Relaxed structures from a DFT study of Al on Si's site next to interstitial O in SiC (P63mc); 4H polytype, on the quasi-cubic site of Si

They can include metastable forms, forms that only their symmetry keeps from distorting, and reference structures, such as a clean host or a free molecule. Many lattices were held, and may come from another functional. Learned potentials proposed many of the starting structures, and made any amorphous part.

A supercell with the defect (1 Al, 80 C, 1 O and 79 Si atoms, net moment 1 μB), relaxed in HSE06:
161
Lattice="-6.1558 10.6622 0 7.6948 -2.6655 -10.0772 -12.3116 -5.3311 0" pbc="T T T"
Si -3.06 -5.354 -10.069
Si -1.536 -2.667 -10.07
Si 0 -0.002 -10.074
Si 6.16 -0.019 -10.075
Si 1.533 2.66 -10.075
Si 4.496 2.537 -9.953
Si -4.498 -2.784 -9.948
C -6.148 -5.333 -8.191
C -3.065 -5.342 -8.176
C -1.537 -2.671 -8.177
C 1.533 -2.67 -8.192
C 4.616 -2.662 -8.195
C -9.229 -0.007 -8.193
C -3.081 -0.004 -8.186
C -0.003 -0.003 -8.183
C 3.06 -0.007 -8.19
C -10.766 2.662 -8.194
C -7.688 2.655 -8.191
C -4.617 2.66 -8.193
C -1.542 2.662 -8.19
C 1.532 2.66 -8.184
C -6.156 5.326 -8.188
C -3.079 5.33 -8.193
C 0 5.328 -8.193
C -7.733 -2.708 -8.101
C -4.576 -2.704 -8.096
C -6.153 -0.033 -8.125
Si -4.61 -6.227 -7.557
Si 0.001 -3.561 -7.556
Si -1.543 -0.891 -7.553
Si 1.53 -0.898 -7.555
Si 4.612 -0.876 -7.582
Si -9.227 1.769 -7.563
Si -6.153 1.758 -7.552
Si -3.082 1.773 -7.559
Si -0.009 1.774 -7.556
Si -7.687 4.426 -7.553
Si -4.62 4.435 -7.567
Si -1.541 4.439 -7.57
Si 1.542 4.441 -7.567
Si -3.083 7.107 -7.574
Si 0.004 7.108 -7.577
Si -6.155 -3.571 -7.524
Si -3.048 -3.58 -7.505
Si -7.697 -0.899 -7.541
Si -4.613 -0.898 -7.537
Si 3.044 1.756 -7.514
C -7.698 -6.174 -5.708
C -10.771 -0.887 -5.671
C -1.54 -0.891 -5.656
C 1.534 -0.89 -5.661
C -12.312 1.786 -5.687
C -9.232 1.776 -5.666
C -6.155 1.778 -5.654
C -3.079 1.778 -5.659
C -0.007 1.779 -5.658
C -10.772 4.445 -5.661
C -7.692 4.437 -5.656
C -4.623 4.44 -5.671
C -1.541 4.443 -5.674
C -6.156 7.104 -5.662
C -3.08 7.115 -5.684
C -9.256 -3.551 -5.638
C -3.064 -3.565 -5.626
C -6.155 -3.545 -5.643
C -7.705 -0.891 -5.645
C -4.609 -0.891 -5.643
Si -3.089 5.33 -5.077
Si 0.007 5.333 -5.078
Si -1.539 8.055 -5.129
Si -6.154 -5.317 -5.044
Si -7.703 -2.662 -5.028
Si -4.609 -2.663 -5.026
Si -1.531 -2.666 -5.025
Si -9.236 0.003 -5.033
Si -6.156 -0.002 -5.037
Si -3.076 0.001 -5.031
Si -0.002 0.001 -5.036
Si 3.07 0.011 -5.042
Si -10.769 2.666 -5.048
Si -7.693 2.663 -5.036
Si -4.618 2.665 -5.038
Si -1.543 2.668 -5.038
Si 1.527 2.672 -5.03
Si -9.228 5.323 -5.024
Si -6.156 5.33 -5.037
Si -4.619 7.995 -5.045
C -13.85 2.772 -3.286
C -9.239 -5.304 -3.164
C -12.32 0.015 -3.173
C -10.769 2.667 -3.159
C -3.073 5.341 -3.173
C -12.307 5.359 -3.165
C -4.619 7.996 -3.158
C -7.699 -2.656 -3.143
C -4.613 -2.656 -3.142
C -10.784 -2.645 -3.145
C -9.246 0.008 -3.141
C -6.159 0.004 -3.146
C -3.075 0.006 -3.143
C 0.001 0.004 -3.146
C -7.694 2.666 -3.147
C -4.613 2.673 -3.147
C -1.539 2.673 -3.141
C -9.231 5.328 -3.139
C -6.148 5.333 -3.145
C -7.691 7.999 -3.14
Si -13.852 0.994 -2.84
Si -10.774 -4.427 -2.52
Si -7.694 -4.432 -2.522
Si -12.319 -1.763 -2.511
Si -9.237 -1.769 -2.514
Si -6.156 -1.772 -2.517
Si -3.074 -1.771 -2.515
Si -10.783 0.9 -2.515
Si -7.698 0.891 -2.517
Si -4.618 0.89 -2.519
Si -1.537 0.891 -2.515
Si -15.406 3.59 -2.543
Si -12.292 3.591 -2.544
Si -9.231 3.553 -2.513
Si -6.155 3.555 -2.518
Si -3.074 3.559 -2.514
Si -10.767 6.232 -2.517
Si -7.69 6.22 -2.516
Si -4.607 6.226 -2.517
Si -6.153 8.887 -2.514
O -13.852 1.464 -1.238
C -15.482 3.627 -0.678
C -12.21 3.636 -0.677
C -10.777 -4.432 -0.625
C -12.286 -1.823 -0.613
C -9.232 -1.775 -0.617
C -6.158 -1.78 -0.622
C -10.789 0.884 -0.61
C -7.698 0.888 -0.62
C -4.629 0.868 -0.625
C -1.537 0.88 -0.622
C -9.218 3.547 -0.619
C -6.156 3.549 -0.623
C -3.106 3.493 -0.615
C -13.848 6.224 -0.626
C -10.752 6.249 -0.624
C -7.69 6.217 -0.622
C -4.6 6.208 -0.613
C -9.231 8.891 -0.622
C -6.166 8.876 -0.621
C -13.852 0.51 -0.26
Si -7.694 -2.669 -0.002
Si -6.166 -0.011 -0.003
Si -3.079 -0.003 -0.006
Si -4.645 2.628 -0.001
Si -16.922 2.677 -0.01
Si -10.776 2.682 -0.005
Al -13.846 2.861 -0.007
Si -15.406 5.343 -0.014
Si -9.233 5.328 -0.005
Si -12.284 5.354 -0.016
Si -10.767 8.007 -0.005
Si -7.699 7.995 -0.005
Si -6.151 10.655 -0.006
